Relaxed surfaces of BaSiAg2S4 (I222)

Miller indices refer to the conventional cell with roughly a = 6.8 Å, b = 6.7 Å, c = 7.9 Å. A slab's termination, or an adsorbate's site, needn't be the most stable one. Unless it was free, the lattice is the bulk crystal's, which may come from another functional.

A (100) slab (6 Ag, 3 Ba, 12 S and 3 Si atoms), relaxed in r2SCAN+rVV10:
24
Lattice="6.7006 0 0 0 7.9265 0 0 0 25.1425" pbc="T T F"
S 5.534 2.638 7.796
S 1.167 5.288 7.796
Si 0 3.963 8.972
Ag 3.491 2.554 9.148
Ag 3.21 5.373 9.148
Ba 0 0 9.175
S 1.3 2.776 10.26
S 5.401 5.15 10.26
S 4.594 1.212 11.331
S 2.107 6.715 11.331
Si 3.35 0 12.571
Ag 0 1.596 12.571
Ba 3.35 3.963 12.571
Ag 0 6.33 12.571
S 2.107 1.212 13.812
S 4.594 6.715 13.812
S 5.401 2.776 14.882
S 1.3 5.15 14.882
Ba 0 0 15.968
Ag 3.21 2.554 15.995
Ag 3.491 5.373 15.995
Si 0 3.963 16.17
S 1.167 2.638 17.346
S 5.534 5.288 17.346

A (001) slab (6 Ag, 3 Ba, 12 S and 3 Si atoms), relaxed in r2SCAN+rVV10:
24
Lattice="6.7006 0 0 0 6.8217 0 0 0 27.1009" pbc="T T F"
S 5.388 1.24 8.337
S 1.312 5.581 8.337
Ag 3.35 0 8.407
Si 0 0 9.468
Ba 3.35 3.411 9.676
S 1.2 1.275 10.73
S 5.5 5.547 10.73
Ag 3.35 0 11.445
Ag 0 3.411 11.585
S 4.582 2.148 12.362
S 2.118 4.674 12.362
Ba 0 0 13.55
Si 3.35 3.411 13.55
S 2.118 2.148 14.738
S 4.582 4.674 14.738
Ag 0 3.411 15.516
Ag 3.35 0 15.656
S 5.5 1.275 16.371
S 1.2 5.547 16.371
Ba 3.35 3.411 17.424
Si 0 0 17.633
Ag 3.35 0 18.694
S 1.312 1.24 18.764
S 5.388 5.581 18.764

A (100) slab (8 Ag, 4 Ba, 16 S and 4 Si atoms), relaxed in r2SCAN+rVV10:
32
Lattice="6.8217 0 0 0 7.9265 0 0 0 28.3134" pbc="T T F"
S 1.194 2.65 7.783
S 5.628 5.276 7.783
Si 0 3.963 8.941
Ba 0 0 9.114
Ag 3.246 2.55 9.161
Ag 3.575 5.376 9.161
S 5.5 2.775 10.214
S 1.322 5.152 10.214
S 2.132 1.175 11.255
S 4.69 6.751 11.255
Ag 6.754 1.681 12.404
Ag 0.067 6.246 12.404
Si 3.411 0 12.497
Ba 3.411 3.963 12.505
S 4.638 1.223 13.737
S 2.184 6.703 13.737
S 1.227 2.74 14.577
S 5.595 5.187 14.577
Ba 0 0 15.808
Si 0 3.963 15.816
Ag 3.344 2.282 15.909
Ag 3.478 5.644 15.909
S 5.543 2.788 17.059
S 1.279 5.138 17.059
S 2.089 1.189 18.1
S 4.733 6.738 18.1
Ag 6.657 1.413 19.152
Ba 3.411 3.963 19.199
Ag 0.165 6.514 19.152
Si 3.411 0 19.372
S 4.605 1.313 20.531
S 2.217 6.614 20.531

A (101) slab (12 Ag, 6 Ba, 24 S and 6 Si atoms), relaxed in r2SCAN+rVV10 with the first 22 atoms held:
48
Lattice="6.7006 0 0 0 10.4578 0 0 0 31.3116" pbc="T T F"
S 5.469 3.088 12.221
S 2.119 8.317 12.221
Ba 3.35 0.779 13.071
Ba 0 6.008 13.071
S 2.119 3.699 13.921
S 5.469 8.928 13.921
Ag 0 2.504 14.555
Ag 3.35 7.733 14.555
S 1.231 0.283 15.48
S 4.582 5.511 15.48
Si 3.35 3.783 15.656
Si 0 9.012 15.656
S 4.582 2.055 15.831
S 1.231 7.284 15.831
Ag 0 5.062 16.756
Ag 3.35 10.291 16.756
S 2.119 3.867 17.391
S 5.469 9.096 17.391
Ba 0 1.558 18.241
Ba 3.35 6.787 18.241
S 5.469 4.478 19.091
S 2.119 9.707 19.091
Ba 6.661 0.058 8.317
S 5.55 2.942 8.681
S 2.091 8.315 8.698
Ag 0.176 7.098 9.646
Ag 3.467 2.18 9.7
S 1.257 4.804 10.344
Si 3.327 8.263 10.437
S 4.55 10.034 10.39
Si 0.007 3.109 10.463
S 4.643 6.606 10.536
S 1.329 1.401 10.627
Ag 3.453 4.467 11.518
Ag 6.658 9.451 11.643
Ag 3.308 3.344 19.668
Ag 0.102 8.328 19.794
S 4.679 0.936 20.685
S 1.293 6.189 20.776
Si 3.357 9.686 20.848
S 1.199 2.761 20.921
Si 6.677 4.532 20.875
S 4.607 7.991 20.967
Ag 0.116 0.157 21.611
Ag 3.527 5.697 21.665
S 5.442 4.48 22.614
S 2.2 9.853 22.63
Ba 3.311 2.279 22.995
